Relaxed structures: Na0.5Ag0.5TaO3/KTaO3 on K0.5Ag0.5TaO3(001)

Each layer is strained to the substrate's lattice, and an alloy is one ordered cell. In a superlattice, the layers' middles were held while the interfaces relaxed.

A superlattice of the two layers (Ag6K11Na7O72Ta24), relaxed in r2SCAN:
120
Lattice="5.598 0 0 0 5.598 0 0 0 47.3253" pbc="T T T"
Ta 5.592 0.005 0.006
O 4.186 1.377 0.042
Ta 2.818 2.816 0.011
O 4.197 4.195 0.141
O 0.055 0.022 2.008
K 2.799 0.001 2.01
K 0.004 2.798 2.006
O 2.749 2.767 2.009
Ta 0.004 0 4.005
O 1.401 1.397 4.034
O 4.201 1.397 3.997
Ta 2.797 2.796 4.007
O 1.401 4.196 4.015
O 4.2 4.196 3.98
K 0 2.799 6.005
O 2.808 2.802 6.005
K 2.801 5.596 6.005
O 5.59 5.592 6.005
Ta 0 0 8.003
O 1.399 1.4 8.002
O 4.198 1.399 8.004
Ta 2.799 2.799 8.003
O 1.4 4.199 8.002
O 4.199 4.198 8.004
O 0.001 0 10.004
K 2.799 0 10.004
K 0 2.799 10.004
O 2.798 2.799 10.004
Ta 0 0 12.005
O 1.399 1.4 12.005
O 4.198 1.399 12.004
Ta 2.799 2.799 12.005
O 1.4 4.199 12.005
O 4.199 4.198 12.004
K 2.799 0 14.006
O 5.597 0 14.006
K 0 2.799 14.006
O 2.8 2.799 14.006
Ta 0.001 0.003 16.005
O 1.398 1.402 15.993
O 4.196 1.402 16.01
Ta 2.796 2.801 16.002
O 1.397 4.201 15.999
O 4.197 4.201 16.016
O 0.023 0.018 18.003
K 2.796 0.002 18.005
O 2.766 2.796 18.003
K 5.597 2.801 18.003
O 4.196 4.208 19.944
O 4.194 1.408 19.984
Ta 2.804 2.792 19.999
O 1.406 4.219 20.045
Ta 5.589 5.588 20.004
O 1.409 1.397 20.076
K 0.004 2.782 21.974
O 2.896 2.89 21.979
Na 2.797 5.512 21.973
O 5.453 5.579 21.984
O 1.554 1.272 23.739
Ta 2.786 2.746 23.95
O 1.337 4.136 23.893
Ta 0.004 5.562 23.963
O 4.322 1.527 24.064
O 4.103 4.325 24.114
Na 2.776 0.026 25.898
O 0.266 0.124 25.914
O 2.526 2.69 25.909
Ag 0.013 2.807 25.894
O 4.342 4.053 27.55
O 4.015 1.212 27.748
Ta 2.819 2.889 27.849
Ta 5.587 0.092 27.864
O 1.579 4.365 27.976
O 1.267 1.525 28.145
Na 2.782 0.101 29.799
Ag 0.015 2.864 29.806
O 3.122 2.881 29.801
O 5.302 5.415 29.801
O 1.293 1.506 31.436
O 1.55 4.347 31.623
Ta 0 0 31.746
Ta 2.799 2.799 31.746
O 4.048 1.251 31.869
O 4.305 4.092 32.056
O 0.302 0.166 33.693
O 2.475 2.695 33.693
Ag 0.001 2.763 33.693
Na 2.813 5.562 33.693
O 4.305 4.092 35.331
O 4.048 1.251 35.518
Ta 0 0 35.641
Ta 2.799 2.799 35.641
O 1.55 4.347 35.763
O 1.293 1.506 35.95
Na 2.785 0.036 37.588
Ag 5.597 2.835 37.588
O 3.123 2.903 37.588
O 5.296 5.432 37.588
O 1.276 1.528 39.221
O 1.575 4.376 39.418
Ta 2.787 2.717 39.527
Ta 0.006 5.514 39.537
O 4.03 1.237 39.645
O 4.328 4.077 39.846
O 0.271 0.197 41.475
Ag 0.011 2.747 41.483
O 2.487 2.72 41.478
Na 2.857 5.479 41.476
O 4.342 4.066 43.161
O 4.005 1.214 43.332
Ta 0.094 0 43.431
Ta 2.877 2.77 43.416
O 1.593 4.401 43.508
O 1.242 1.569 43.708
Ag 0.02 2.832 45.395
O 3.015 2.896 45.372
O 5.385 5.47 45.374
Na 2.863 5.594 45.373
O 1.408 1.384 47.199
O 1.41 4.197 47.281
